Relaxed point defects in B4C (Cm)

Each is one defect in a periodic cell, named by the atoms that it adds and removes. Nearby atoms may have rearranged, and its site needn't be the most stable one. Unless it was free, the lattice is the bulk crystal's, which may come from another functional.

One interstitial Be atom (B252BeC63), relaxed in r2SCAN:
316
Lattice="1.4597 0 13.2627 -10.6987 -8.3913 -4.4219 10.6987 -8.3913 4.4219" pbc="T T T"
B -8.319 -9.264 -3.103
B -8.32 -7.47 -3.069
B -5.33 -9.768 -2.122
B -5.376 -7.015 -2.145
B -4.438 -11.189 -1.62
B -8.874 -8.369 -1.633
B -4.503 -5.594 -1.631
B -6.245 -11.188 -1.481
B -6.299 -5.592 -1.517
C -5.236 -8.388 -1.312
B -2.227 -5.593 -0.858
B -2.195 -11.188 -0.847
B -6.58 -8.379 -0.839
C -3.522 -11.189 -0.316
C -7.925 -8.391 -0.345
C -3.559 -5.595 -0.336
C -2.642 -13.984 -0.018
B -4.371 -8.39 0.01
C -2.642 -8.394 -0.018
B -0.029 -5.601 0
C -2.653 -2.798 -0.034
B 0.874 -15.35 0.517
B 0.872 -12.627 0.525
B -3.499 -12.548 0.536
B -3.5 -9.829 0.537
B 0.873 -9.75 0.524
B -7.876 -9.747 0.526
B -7.88 -7.028 0.526
B -3.504 -6.955 0.528
B 0.873 -7.027 0.518
B -3.512 -4.233 0.523
B 0.798 -4.13 0.494
B 0.802 -1.464 0.495
B -1.997 -14.881 1.349
B 2.381 -12.089 1.345
B 2.381 -10.288 1.345
B -1.997 -7.497 1.349
B -6.37 -6.497 1.346
B 2.377 -4.72 1.317
B -2.005 -3.699 1.339
B -2.004 -1.896 1.338
B -0.576 -15.856 1.439
B -1.994 -13.084 1.353
B -0.572 -12.097 1.433
B -6.368 -10.286 1.351
B -0.572 -10.28 1.434
B -4.946 -9.3 1.441
B -1.995 -9.293 1.353
B -4.947 -7.484 1.439
B -0.577 -6.521 1.44
B 2.378 -6.516 1.354
B -0.598 -4.704 1.432
B -0.597 -0.892 1.431
Be 2.26 -2.796 1.538
B 0.935 -15.345 2.274
B -3.432 -12.562 2.284
B 0.945 -12.608 2.274
B 5.321 -12.563 2.272
B -7.808 -9.764 2.275
B -3.433 -9.814 2.285
B 0.945 -9.768 2.273
B 5.319 -9.814 2.274
B -7.808 -7.019 2.276
B -3.432 -6.969 2.277
B 0.934 -7.031 2.276
B 5.324 -6.97 2.276
B -3.435 -4.22 2.274
B 0.912 -4.216 2.269
B 5.368 -4.217 2.301
B 0.913 -1.378 2.271
B -2.558 -13.985 2.798
B 1.821 -11.189 2.792
B -2.559 -8.392 2.797
B 6.195 -8.392 2.791
B 1.824 -5.615 2.789
B -2.554 -2.797 2.785
B 0.022 -11.188 2.904
B -4.356 -8.392 2.914
B 4.399 -8.392 2.905
B 0.017 -5.611 2.912
C 1.074 -13.979 3.103
C -3.31 -11.188 3.11
C 5.447 -11.188 3.099
C -7.682 -8.393 3.102
C 1.073 -8.398 3.103
C -3.305 -5.594 3.099
C 5.462 -5.597 3.11
C 1.111 -2.797 3.079
B -0.253 -2.797 3.531
B -0.271 -13.975 3.576
B -4.653 -11.188 3.593
B 4.105 -11.188 3.575
B -9.022 -8.392 3.587
B -0.272 -8.4 3.575
B 8.471 -8.393 3.564
B -4.647 -5.602 3.581
B 4.118 -5.606 3.582
C -1.608 -13.983 4.085
C -5.995 -11.188 4.086
C 2.768 -11.188 4.084
C -1.609 -8.394 4.084
C 7.14 -8.391 4.086
C -5.985 -5.598 4.084
C 2.773 -5.594 4.076
C -1.581 -2.797 4.067
B 1.946 -13.984 4.422
C 3.679 -13.986 4.398
B -2.434 -11.188 4.427
C -0.699 -11.189 4.398
B 6.315 -11.188 4.422
B -6.811 -8.4 4.429
C -5.078 -8.4 4.406
B 1.946 -8.392 4.422
C 3.679 -8.392 4.398
B 10.67 -8.384 4.422
B -2.437 -5.596 4.42
C -0.702 -5.602 4.398
B 6.328 -5.594 4.432
B 1.957 -2.797 4.434
C 3.693 -2.798 4.409
B -1.562 -12.623 4.95
B 2.819 -12.549 4.946
B -1.56 -9.753 4.949
B 2.818 -9.827 4.947
B 7.188 -9.753 4.944
B -5.936 -6.963 4.947
B -1.564 -7.035 4.946
B 2.819 -6.957 4.947
B -1.554 -4.162 4.938
B 2.822 -4.238 4.949
B -5.944 -9.838 4.967
B 7.194 -7.031 4.951
B -0.049 -15.878 5.764
B 4.328 -13.087 5.767
B -0.047 -12.089 5.765
B -0.046 -10.288 5.765
B -4.442 -9.31 5.786
B 4.327 -9.29 5.767
B -4.431 -7.503 5.772
B 4.329 -7.489 5.768
B -0.05 -6.499 5.764
B -3.002 -4.685 5.849
B -0.049 -4.698 5.76
B 1.372 -3.708 5.85
B 4.33 -3.7 5.773
B -0.049 -0.897 5.76
B 1.374 -14.894 5.855
B 1.375 -13.077 5.854
B -3.005 -12.094 5.861
B 5.747 -12.097 5.857
B -3.004 -10.281 5.862
B 5.748 -10.279 5.858
B -7.391 -9.309 5.861
B 1.375 -9.3 5.854
B -7.382 -7.487 5.852
B 1.374 -7.482 5.855
B -3.008 -6.508 5.854
B 5.751 -6.501 5.861
B 5.753 -4.685 5.863
B 1.373 -1.886 5.851
B -1.483 -12.61 6.696
B 2.893 -12.563 6.695
B -5.895 -9.846 6.732
B -1.482 -9.766 6.695
B 2.892 -9.812 6.696
B 7.265 -9.766 6.695
B -5.867 -6.976 6.695
B -1.487 -7.018 6.694
B 2.892 -6.966 6.697
B 7.266 -7.016 6.7
B -1.485 -4.172 6.686
B 2.889 -4.22 6.698
B 3.767 -13.987 7.214
B -0.602 -11.189 7.21
B -5.001 -8.405 7.218
B 3.767 -8.389 7.214
B -0.61 -5.596 7.207
B 3.762 -2.797 7.218
B 1.97 -13.985 7.326
B -2.393 -11.187 7.329
B 6.345 -11.188 7.327
B -6.796 -8.4 7.319
B 1.97 -8.39 7.326
B 10.715 -8.373 7.334
B -2.408 -5.594 7.321
B 6.343 -5.591 7.336
B 1.962 -2.796 7.323
C -1.356 -13.985 7.522
C 3.023 -11.188 7.52
C -1.356 -8.392 7.522
C 7.394 -8.392 7.521
C -5.732 -5.596 7.518
C 3.017 -5.592 7.525
C -1.365 -2.797 7.504
C -5.82 -11.187 7.594
B 1.681 -11.188 7.998
B -2.702 -8.389 7.991
B 6.053 -8.384 8.002
B 1.677 -5.593 8.009
C 0.343 -11.188 8.504
C -4.037 -8.392 8.507
C 4.714 -8.387 8.506
C 0.333 -5.597 8.498
B -0.485 -13.985 8.843
C 1.248 -13.987 8.817
B -4.808 -11.187 8.803
C -3.095 -11.189 8.822
B 3.891 -11.188 8.842
C 5.623 -11.189 8.817
C -7.522 -8.395 8.805
B -0.485 -8.391 8.843
C 1.248 -8.391 8.817
B 8.263 -8.388 8.842
C 9.997 -8.385 8.82
B -4.866 -5.594 8.84
C -3.133 -5.596 8.815
C 5.621 -5.586 8.829
B -0.502 -2.797 8.829
C 1.232 -2.798 8.808
B 3.889 -5.583 8.851
B 0.386 -15.422 9.366
B -3.974 -12.624 9.366
B 0.393 -12.55 9.366
B 4.763 -12.626 9.366
B -3.972 -9.753 9.365
B 0.392 -9.826 9.366
B 4.765 -9.75 9.366
B 9.144 -9.824 9.361
B -3.991 -7.031 9.367
B 0.387 -6.955 9.365
B 4.761 -7.022 9.371
B 9.137 -6.951 9.368
B -3.994 -4.158 9.364
B 0.372 -4.233 9.357
B 4.756 -4.147 9.389
B 0.374 -1.362 9.356
B 1.897 -14.89 10.185
B 1.901 -13.089 10.184
B -2.451 -12.087 10.197
B 6.274 -12.089 10.184
B -2.45 -10.291 10.197
B 6.274 -10.288 10.183
B 1.901 -9.288 10.185
B 1.898 -7.488 10.185
B -2.481 -6.497 10.186
B 6.267 -6.483 10.194
B -2.487 -4.696 10.179
B 6.258 -4.676 10.209
B 1.882 -3.696 10.183
B 1.883 -1.899 10.182
B -1.056 -14.892 10.275
B -1.044 -13.077 10.279
B 3.321 -12.098 10.275
B -5.35 -10.263 10.304
B 3.322 -10.278 10.275
B -1.045 -9.299 10.279
B 7.696 -9.3 10.271
B -1.055 -7.484 10.275
B 7.692 -7.477 10.276
B -5.434 -6.498 10.274
B 3.316 -6.497 10.274
B 3.309 -4.674 10.284
B -1.078 -3.706 10.257
B -1.078 -1.888 10.257
B 0.456 -15.407 11.114
B 0.47 -12.564 11.114
B 4.838 -12.612 11.115
B 0.469 -9.812 11.115
B 4.84 -9.764 11.114
B 9.212 -9.813 11.109
B 0.458 -6.969 11.113
B 4.83 -7.009 11.118
B 9.213 -6.967 11.115
B 0.432 -4.219 11.098
B 0.434 -1.375 11.097
B 4.806 -4.138 11.154
B 1.339 -13.988 11.631
B 5.714 -11.189 11.631
B 1.339 -8.389 11.631
B 10.089 -8.39 11.63
B 5.698 -5.581 11.641
B 1.292 -2.798 11.602
B -0.458 -13.983 11.749
B 3.917 -11.187 11.746
B -0.457 -8.392 11.749
B 8.29 -8.39 11.743
B 3.903 -5.583 11.741
B -0.491 -2.796 11.719
C 0.604 -11.188 11.933
C 4.966 -8.389 11.94
C 0.574 -5.595 11.934
B 3.623 -13.99 12.41
B 7.996 -11.188 12.415
B 3.623 -8.386 12.41
B 7.997 -5.597 12.413
C 2.287 -13.988 12.923
C 6.659 -11.188 12.925
C 2.286 -8.388 12.923
C 11.031 -8.389 12.92
C 6.661 -5.593 12.929
C 2.142 -2.797 12.889
B 3.638 -2.797 12.912
C 3.194 -11.189 13.239
C 7.565 -8.391 13.238
C 3.177 -5.591 13.227
B 1.461 -11.188 13.262
B 5.833 -8.391 13.262
B 6.703 -9.827 13.787
B 6.708 -6.955 13.788
B 8.21 -9.29 14.601
B 8.218 -7.49 14.608
B 5.263 -13.075 14.696
B 5.262 -9.301 14.696
B 5.265 -7.487 14.697
B 5.347 -3.722 14.725
C 11.273 -8.392 16.356

One interstitial Be atom (B252BeC63, charge -1, atomic moments summing to 0.5 μB), loosely relaxed in r2SCAN:
316
Lattice="1.4597 0 13.2627 -10.6987 -8.3913 -4.4219 10.6987 -8.3913 4.4219" pbc="T T T"
B -8.314 -9.255 -3.105
B -8.317 -7.468 -3.075
B -5.324 -9.767 -2.124
B -5.373 -7.016 -2.147
B -4.438 -11.19 -1.624
B -8.876 -8.375 -1.638
B -4.502 -5.594 -1.632
B -6.24 -11.188 -1.477
B -6.298 -5.594 -1.519
C -5.234 -8.387 -1.312
B -2.193 -11.19 -0.85
B -2.226 -5.59 -0.853
B -6.579 -8.383 -0.84
C -7.924 -8.395 -0.351
C -3.52 -11.19 -0.318
C -3.56 -5.595 -0.336
C -2.638 -13.987 -0.02
B -4.369 -8.39 0.01
C -2.637 -8.392 -0.019
B -0.027 -5.597 0.002
C -2.649 -2.799 -0.029
B 0.876 -15.349 0.517
B -3.495 -12.551 0.533
B 0.875 -12.627 0.523
B -7.873 -9.758 0.517
B -3.495 -9.828 0.533
B 0.875 -9.75 0.524
B -7.877 -7.034 0.521
B -3.502 -6.954 0.531
B 0.874 -7.025 0.52
B -3.516 -4.231 0.523
B 0.803 -4.127 0.5
B 0.809 -1.465 0.498
B -1.994 -14.883 1.348
B 2.384 -12.089 1.344
B 2.384 -10.288 1.344
B -6.369 -6.498 1.344
B 2.384 -4.726 1.319
B -2.007 -3.696 1.344
B -2.006 -1.897 1.346
B -0.574 -15.861 1.433
B -1.99 -13.088 1.351
B -0.568 -12.098 1.433
B -6.359 -10.29 1.356
B -0.569 -10.28 1.433
B -4.94 -9.302 1.441
B -1.991 -9.291 1.351
B -4.945 -7.485 1.439
B -1.993 -7.495 1.352
B -0.572 -6.517 1.44
B 2.382 -6.517 1.353
B -0.596 -4.694 1.435
B -0.595 -0.898 1.436
Be 2.258 -2.792 1.561
B 0.933 -15.35 2.272
B -3.427 -12.563 2.28
B 0.949 -12.61 2.273
B 5.322 -12.563 2.271
B -7.805 -9.769 2.271
B -3.427 -9.816 2.28
B 0.948 -9.768 2.274
B 5.322 -9.816 2.271
B -7.806 -7.022 2.272
B -3.431 -6.97 2.28
B 0.935 -7.028 2.273
B 5.327 -6.971 2.275
B -3.436 -4.218 2.273
B 0.917 -4.208 2.272
B 5.373 -4.219 2.297
B 0.916 -1.392 2.268
B -2.555 -13.986 2.796
B 1.824 -11.189 2.791
B -2.556 -8.394 2.797
B 6.197 -8.394 2.79
B 1.827 -5.611 2.786
B -2.564 -2.798 2.794
B 0.025 -11.189 2.902
B -4.351 -8.397 2.913
B 4.401 -8.394 2.903
B 0.019 -5.605 2.915
C 1.076 -13.98 3.1
C -3.306 -11.19 3.105
C 5.447 -11.189 3.094
C -7.677 -8.395 3.099
C 1.075 -8.396 3.102
C -3.304 -5.594 3.1
C 5.466 -5.599 3.108
C 1.141 -2.797 3.066
B -0.245 -2.809 3.49
B -0.269 -13.988 3.572
B -4.653 -11.191 3.581
B 4.11 -11.189 3.589
B -9.019 -8.401 3.577
B -0.27 -8.395 3.574
B 8.474 -8.398 3.568
B -4.645 -5.599 3.579
B 4.121 -5.606 3.582
C -1.605 -13.987 4.084
C -5.991 -11.191 4.086
C 2.767 -11.189 4.085
C -1.606 -8.394 4.084
C 7.139 -8.393 4.084
C -5.984 -5.599 4.082
C 2.777 -5.594 4.074
C -1.585 -2.804 4.06
B 1.947 -13.987 4.42
C 3.679 -13.987 4.396
B -2.436 -11.191 4.426
C -0.698 -11.191 4.395
B 6.311 -11.189 4.421
B -6.808 -8.402 4.426
C -5.076 -8.4 4.406
B 1.946 -8.393 4.422
C 3.679 -8.394 4.396
B 10.671 -8.39 4.422
B -2.432 -5.595 4.421
C -0.7 -5.6 4.401
B 6.33 -5.598 4.431
B 1.955 -2.801 4.423
C 3.724 -2.798 4.419
B -1.561 -12.626 4.946
B 2.816 -12.55 4.947
B -1.561 -9.755 4.947
B 2.817 -9.829 4.947
B 7.186 -9.755 4.945
B -5.934 -6.964 4.947
B -1.559 -7.033 4.946
B 2.821 -6.954 4.945
B 2.826 -4.231 4.939
B -1.558 -4.149 4.936
B -5.941 -9.842 4.964
B 7.196 -7.034 4.951
B -0.049 -15.885 5.764
B 4.325 -13.087 5.763
B -0.046 -12.091 5.762
B -0.046 -10.29 5.762
B -4.44 -9.311 5.783
B 4.326 -9.292 5.765
B -4.429 -7.504 5.771
B 4.329 -7.49 5.766
B -0.049 -6.496 5.766
B -3.003 -4.69 5.849
B -0.05 -4.695 5.757
B 1.372 -3.707 5.842
B 4.339 -3.699 5.779
B 1.374 -1.891 5.842
B -0.048 -0.904 5.755
B 1.376 -14.898 5.851
B 1.375 -13.081 5.853
B -3.003 -12.097 5.86
B 5.741 -12.095 5.852
B -3.004 -10.283 5.861
B 5.741 -10.283 5.853
B -7.386 -9.31 5.858
B 1.375 -9.299 5.854
B -7.38 -7.489 5.851
B 1.375 -7.482 5.853
B -3.005 -6.51 5.854
B 5.754 -6.503 5.861
B 5.758 -4.686 5.863
B -1.48 -12.613 6.693
B 2.891 -12.566 6.694
B -5.891 -9.849 6.729
B -1.481 -9.768 6.694
B 2.891 -9.814 6.695
B 7.263 -9.77 6.696
B -5.865 -6.978 6.695
B -1.487 -7.018 6.694
B 2.893 -6.966 6.695
B 7.269 -7.018 6.7
B -1.487 -4.172 6.683
B 2.894 -4.222 6.693
B 3.768 -13.99 7.212
B -0.6 -11.19 7.208
B -4.999 -8.407 7.216
B 3.768 -8.39 7.213
B -0.611 -5.594 7.207
B 3.766 -2.799 7.217
B 1.971 -13.991 7.323
B -2.391 -11.19 7.326
B 6.334 -11.19 7.319
B -6.793 -8.404 7.319
B 1.971 -8.39 7.324
B 10.715 -8.378 7.331
B -2.409 -5.595 7.32
B 6.348 -5.592 7.335
B 1.959 -2.8 7.313
C -1.354 -13.988 7.518
C 3.023 -11.19 7.518
C -1.353 -8.394 7.52
C 7.394 -8.392 7.521
C -5.731 -5.596 7.517
C 3.024 -5.593 7.523
C -1.363 -2.798 7.506
C -5.819 -11.187 7.595
B 1.681 -11.19 7.998
B -2.7 -8.385 7.987
B 6.053 -8.388 8
B 1.681 -5.589 8.001
C 0.343 -11.19 8.503
C -4.035 -8.392 8.504
C 4.715 -8.388 8.505
C 0.337 -5.597 8.496
B -0.484 -13.988 8.84
C 1.251 -13.989 8.815
B -4.803 -11.188 8.802
C -3.093 -11.19 8.818
B 3.891 -11.19 8.841
C 5.622 -11.189 8.815
C -7.517 -8.396 8.804
B -0.484 -8.393 8.841
C 1.251 -8.391 8.816
B 8.267 -8.395 8.84
C 9.998 -8.391 8.819
B -4.862 -5.596 8.838
C -3.13 -5.595 8.815
B 3.892 -5.586 8.849
C 5.624 -5.588 8.829
B -0.498 -2.799 8.828
C 1.235 -2.799 8.804
B 0.388 -15.424 9.362
B -3.972 -12.626 9.366
B 0.394 -12.552 9.364
B 4.765 -12.627 9.365
B -3.97 -9.752 9.365
B 0.395 -9.827 9.364
B 4.765 -9.752 9.365
B 9.145 -9.841 9.352
B -3.988 -7.032 9.366
B 0.388 -6.954 9.363
B 4.765 -7.023 9.37
B 9.139 -6.956 9.368
B -3.992 -4.159 9.364
B 0.377 -4.234 9.354
B 4.758 -4.147 9.388
B 0.377 -1.364 9.354
B 1.9 -14.89 10.183
B 1.902 -13.091 10.182
B -2.446 -12.087 10.193
B 6.274 -12.091 10.184
B -2.445 -10.293 10.195
B 6.275 -10.29 10.183
B 1.903 -9.287 10.184
B 1.898 -7.487 10.183
B -2.479 -6.497 10.185
B 6.271 -6.483 10.194
B -2.485 -4.697 10.179
B 6.259 -4.677 10.207
B 1.887 -3.696 10.181
B 1.886 -1.9 10.181
B -1.054 -14.895 10.274
B -1.043 -13.08 10.276
B 3.322 -12.099 10.273
B -5.346 -10.262 10.302
B 3.322 -10.28 10.273
B -1.041 -9.3 10.278
B 7.698 -9.303 10.266
B -1.055 -7.486 10.273
B 7.693 -7.481 10.275
B -5.432 -6.498 10.272
B 3.319 -6.498 10.274
B 3.313 -4.677 10.282
B -1.073 -3.707 10.257
B -1.073 -1.89 10.256
B 0.46 -15.411 11.111
B 0.472 -12.566 11.113
B 4.838 -12.614 11.114
B 0.473 -9.813 11.113
B 4.839 -9.766 11.113
B 9.213 -9.818 11.103
B 0.458 -6.969 11.113
B 4.833 -7.01 11.118
B 9.213 -6.971 11.114
B 0.437 -4.219 11.097
B 0.437 -1.376 11.096
B 4.807 -4.137 11.154
B 1.341 -13.99 11.629
B 5.712 -11.19 11.63
B 1.34 -8.388 11.63
B 10.088 -8.395 11.627
B 5.701 -5.58 11.64
B 1.298 -2.798 11.601
B -0.456 -13.986 11.746
B 3.916 -11.189 11.743
B -0.456 -8.393 11.746
B 8.291 -8.395 11.74
B 3.904 -5.584 11.742
B -0.488 -2.798 11.723
C 0.607 -11.189 11.931
C 4.967 -8.391 11.939
C 0.575 -5.594 11.935
B 3.625 -13.999 12.416
B 7.997 -11.189 12.412
B 3.625 -8.384 12.415
B 7.999 -5.601 12.411
C 2.286 -13.987 12.921
C 6.66 -11.19 12.923
C 2.286 -8.388 12.922
C 11.035 -8.392 12.917
C 6.663 -5.595 12.928
C 2.148 -2.798 12.888
B 3.642 -2.796 12.923
C 3.197 -11.189 13.238
C 7.569 -8.392 13.236
C 3.178 -5.591 13.227
B 1.464 -11.189 13.261
B 5.835 -8.392 13.26
B 6.706 -9.829 13.785
B 6.711 -6.955 13.788
B 8.213 -9.292 14.6
B 8.22 -7.492 14.606
B 5.266 -13.077 14.695
B 5.265 -9.301 14.695
B 5.267 -7.49 14.695
B 5.349 -3.721 14.723
C 11.275 -8.393 16.354

One interstitial Be atom (B252BeC63, charge +1, atomic moments summing to 0.6 μB), relaxed in r2SCAN:
316
Lattice="1.4597 0 13.2627 -10.6987 -8.3913 -4.4219 10.6987 -8.3913 4.4219" pbc="T T T"
B -8.323 -9.247 -3.097
B -8.317 -7.467 -3.076
B -5.35 -9.762 -2.131
B -5.376 -7.014 -2.148
B -4.463 -11.189 -1.625
B -8.878 -8.368 -1.627
B -4.503 -5.594 -1.632
B -6.256 -11.188 -1.485
B -6.299 -5.591 -1.518
C -5.243 -8.389 -1.317
B -2.228 -5.596 -0.86
B -2.199 -11.188 -0.842
B -6.581 -8.371 -0.829
C -3.536 -11.188 -0.33
C -7.929 -8.39 -0.345
C -3.559 -5.595 -0.338
C -2.642 -13.984 -0.023
B -4.372 -8.391 0.005
C -2.642 -8.394 -0.023
B -0.027 -5.613 -0.005
C -2.651 -2.798 -0.032
B 0.873 -15.34 0.516
B 0.872 -12.624 0.524
B -3.5 -12.549 0.529
B -3.501 -9.828 0.53
B 0.874 -9.753 0.523
B -7.875 -9.746 0.526
B -7.882 -7.025 0.526
B -3.504 -6.955 0.525
B 0.872 -7.037 0.517
B -3.511 -4.234 0.522
B 0.809 -4.166 0.5
B 0.81 -1.428 0.501
B -2 -14.879 1.345
B -1.994 -13.082 1.347
B 2.382 -12.089 1.343
B -6.367 -10.286 1.347
B 2.382 -10.288 1.343
B -1.994 -9.295 1.348
B -1.999 -7.499 1.345
B -6.37 -6.496 1.343
B 2.381 -6.519 1.346
B 2.375 -4.739 1.324
B -2.005 -3.699 1.338
B -2.004 -1.896 1.337
B -0.578 -15.856 1.435
B -0.572 -12.097 1.432
B -0.571 -10.28 1.432
B -4.945 -9.3 1.436
B -4.947 -7.484 1.435
B -0.579 -6.521 1.436
B -0.6 -4.707 1.435
B -0.6 -0.888 1.434
Be 2.181 -2.798 1.521
B 0.942 -15.344 2.274
B -3.43 -12.561 2.278
B 0.945 -12.608 2.273
B 5.322 -12.562 2.271
B -7.807 -9.764 2.273
B -3.432 -9.815 2.279
B 0.946 -9.769 2.272
B 5.321 -9.815 2.272
B -7.808 -7.017 2.274
B -3.431 -6.97 2.274
B 0.941 -7.033 2.275
B 5.324 -6.971 2.273
B -3.433 -4.22 2.274
B 0.909 -4.223 2.272
B 5.347 -4.223 2.292
B 0.909 -1.371 2.273
B -2.557 -13.984 2.794
B 1.822 -11.189 2.791
B -2.557 -8.393 2.794
B 6.195 -8.393 2.79
B 1.821 -5.618 2.795
B -2.551 -2.797 2.784
B 0.023 -11.188 2.903
B -4.354 -8.392 2.908
B 4.4 -8.394 2.904
B 0.011 -5.622 2.913
C 1.072 -13.98 3.102
C -3.305 -11.188 3.104
C 5.449 -11.189 3.099
C -7.681 -8.393 3.099
C 1.072 -8.397 3.102
C -3.302 -5.595 3.097
C 5.456 -5.597 3.105
C 1.12 -2.797 3.068
B -0.247 -2.797 3.527
B -0.27 -13.968 3.584
B -4.647 -11.188 3.584
B 4.106 -11.189 3.575
B -9.021 -8.388 3.583
B -0.271 -8.408 3.584
B 8.47 -8.39 3.562
B -4.645 -5.598 3.578
B 4.117 -5.615 3.592
C -1.61 -13.983 4.084
C -5.989 -11.188 4.081
C 2.768 -11.188 4.082
C -1.61 -8.394 4.084
C 7.14 -8.391 4.083
C -5.984 -5.596 4.081
C 2.77 -5.596 4.077
C -1.573 -2.797 4.065
B 1.945 -13.982 4.422
C 3.678 -13.984 4.396
B -2.432 -11.188 4.423
C -0.698 -11.189 4.396
B 6.316 -11.188 4.421
B -6.809 -8.396 4.423
C -5.076 -8.395 4.4
B 1.945 -8.393 4.422
C 3.678 -8.394 4.396
B 10.672 -8.372 4.416
B -2.435 -5.595 4.418
C -0.701 -5.603 4.398
B 6.327 -5.594 4.427
B 1.961 -2.797 4.433
C 3.691 -2.798 4.406
B -1.56 -12.623 4.947
B 2.82 -12.548 4.945
B -1.558 -9.754 4.946
B 2.818 -9.829 4.946
B 7.189 -9.752 4.943
B -5.935 -6.958 4.944
B -1.562 -7.035 4.946
B 2.818 -6.96 4.948
B 7.193 -7.031 4.948
B -1.55 -4.162 4.938
B 2.822 -4.24 4.949
B -5.939 -9.832 4.953
B -0.047 -15.879 5.764
B 4.329 -13.086 5.765
B -0.046 -12.089 5.764
B -0.046 -10.288 5.763
B -4.431 -9.298 5.772
B 4.328 -9.291 5.766
B -4.427 -7.494 5.766
B 4.329 -7.49 5.765
B -0.048 -6.499 5.764
B -3 -4.682 5.848
B -0.047 -4.698 5.76
B 1.373 -3.708 5.848
B 4.331 -3.701 5.769
B 1.373 -1.886 5.849
B -0.047 -0.897 5.761
B 1.374 -14.892 5.855
B 1.376 -13.075 5.854
B -3.003 -12.096 5.856
B 5.749 -12.097 5.856
B -3.002 -10.28 5.857
B 5.749 -10.28 5.857
B -7.384 -9.307 5.855
B 1.375 -9.301 5.854
B -7.381 -7.485 5.85
B 1.374 -7.484 5.856
B -3.004 -6.504 5.852
B 5.751 -6.502 5.857
B 5.754 -4.685 5.859
B -1.482 -12.611 6.694
B 2.894 -12.563 6.694
B -5.872 -9.829 6.706
B -1.481 -9.765 6.693
B 2.892 -9.814 6.695
B 7.267 -9.765 6.694
B -5.864 -6.971 6.692
B -1.485 -7.016 6.693
B 2.892 -6.968 6.696
B 7.266 -7.016 6.697
B -1.482 -4.171 6.687
B 2.891 -4.221 6.696
B 3.768 -13.987 7.212
B -0.603 -11.189 7.209
B -4.992 -8.397 7.211
B 3.768 -8.391 7.213
B -0.608 -5.595 7.209
B 3.766 -2.797 7.213
B 1.97 -13.984 7.325
B -2.394 -11.188 7.323
B 6.347 -11.188 7.328
B -6.789 -8.397 7.313
B 1.97 -8.391 7.325
B 10.709 -8.363 7.334
B -2.406 -5.592 7.321
B 6.345 -5.592 7.33
B 1.967 -2.796 7.323
C -1.353 -13.986 7.519
C -5.757 -11.188 7.546
C 3.023 -11.188 7.519
C -1.354 -8.391 7.519
C 7.397 -8.391 7.519
C -5.73 -5.595 7.516
C 3.018 -5.593 7.521
C -1.357 -2.797 7.51
B 1.681 -11.188 7.997
B -2.698 -8.384 7.986
B 6.054 -8.388 8
B 1.677 -5.597 8.005
C 0.342 -11.189 8.503
C -4.036 -8.391 8.503
C 4.715 -8.389 8.503
C 0.336 -5.595 8.501
B -0.485 -13.985 8.841
C 1.248 -13.987 8.816
B -4.804 -11.188 8.802
C -3.102 -11.189 8.82
B 3.891 -11.188 8.841
C 5.624 -11.189 8.816
C -7.52 -8.389 8.803
B -0.485 -8.39 8.841
C 1.248 -8.392 8.816
B 8.264 -8.39 8.84
C 9.998 -8.384 8.82
B -4.864 -5.592 8.837
C -3.131 -5.595 8.814
B 3.889 -5.589 8.845
C 5.623 -5.592 8.822
B -0.494 -2.797 8.836
C 1.24 -2.798 8.814
B 0.386 -15.422 9.365
B -3.973 -12.631 9.36
B 4.764 -12.625 9.365
B 0.391 -12.549 9.364
B 0.389 -9.828 9.365
B 4.766 -9.752 9.364
B 9.148 -9.824 9.361
B -3.971 -9.746 9.359
B -3.989 -7.029 9.365
B 0.388 -6.955 9.364
B 4.762 -7.028 9.367
B 9.139 -6.951 9.366
B -3.991 -4.157 9.363
B 0.38 -4.233 9.362
B 4.761 -4.153 9.374
B 0.381 -1.361 9.361
B 1.898 -14.888 10.184
B 1.9 -13.086 10.183
B -2.464 -12.092 10.192
B 6.275 -12.089 10.182
B -2.463 -10.286 10.191
B 6.276 -10.289 10.182
B 1.9 -9.292 10.184
B 1.898 -7.49 10.184
B -2.479 -6.496 10.185
B 6.271 -6.492 10.188
B -2.484 -4.695 10.18
B 6.269 -4.688 10.193
B 1.891 -3.697 10.187
B 1.891 -1.898 10.187
B -1.057 -14.893 10.274
B -1.048 -13.078 10.277
B 3.321 -12.097 10.274
B -5.375 -10.271 10.283
B 3.322 -10.279 10.274
B -1.049 -9.299 10.276
B 7.698 -9.303 10.27
B -1.056 -7.483 10.274
B 7.695 -7.481 10.274
B -5.429 -6.497 10.272
B 3.317 -6.5 10.272
B 3.316 -4.678 10.278
B -1.069 -3.706 10.265
B -1.069 -1.888 10.266
B 0.458 -15.405 11.113
B 0.466 -12.562 11.113
B 4.839 -12.611 11.113
B 0.465 -9.814 11.114
B 4.841 -9.766 11.112
B 9.216 -9.815 11.11
B 0.459 -6.972 11.112
B 4.833 -7.014 11.115
B 9.215 -6.969 11.114
B 0.444 -4.22 11.107
B 4.828 -4.156 11.127
B 0.445 -1.374 11.106
B 1.338 -13.986 11.63
B 5.716 -11.189 11.63
B 1.338 -8.392 11.63
B 10.091 -8.391 11.631
B 5.707 -5.589 11.633
B 1.304 -2.798 11.617
B -0.459 -13.983 11.747
B 3.918 -11.188 11.745
B -0.459 -8.393 11.747
B 8.293 -8.392 11.743
B 3.911 -5.587 11.735
B -0.48 -2.797 11.731
C 0.598 -11.188 11.936
C 4.969 -8.39 11.938
C 0.578 -5.596 11.936
B 3.625 -13.978 12.404
B 8 -11.189 12.414
B 3.624 -8.399 12.404
B 8.001 -5.602 12.408
B 3.66 -2.797 12.685
C 2.288 -13.985 12.92
C 6.662 -11.189 12.922
C 2.288 -8.392 12.92
C 11.034 -8.39 12.923
C 6.663 -5.595 12.925
C 2.208 -2.797 12.911
C 3.194 -11.189 13.237
C 7.568 -8.392 13.236
C 3.178 -5.598 13.225
B 1.461 -11.188 13.261
B 5.835 -8.393 13.259
B 6.706 -9.829 13.785
B 6.711 -6.957 13.786
B 8.214 -9.292 14.602
B 8.22 -7.491 14.606
B 5.264 -13.074 14.694
B 5.264 -9.302 14.694
B 5.27 -7.488 14.695
B 5.323 -3.715 14.704
C 11.276 -8.389 16.358
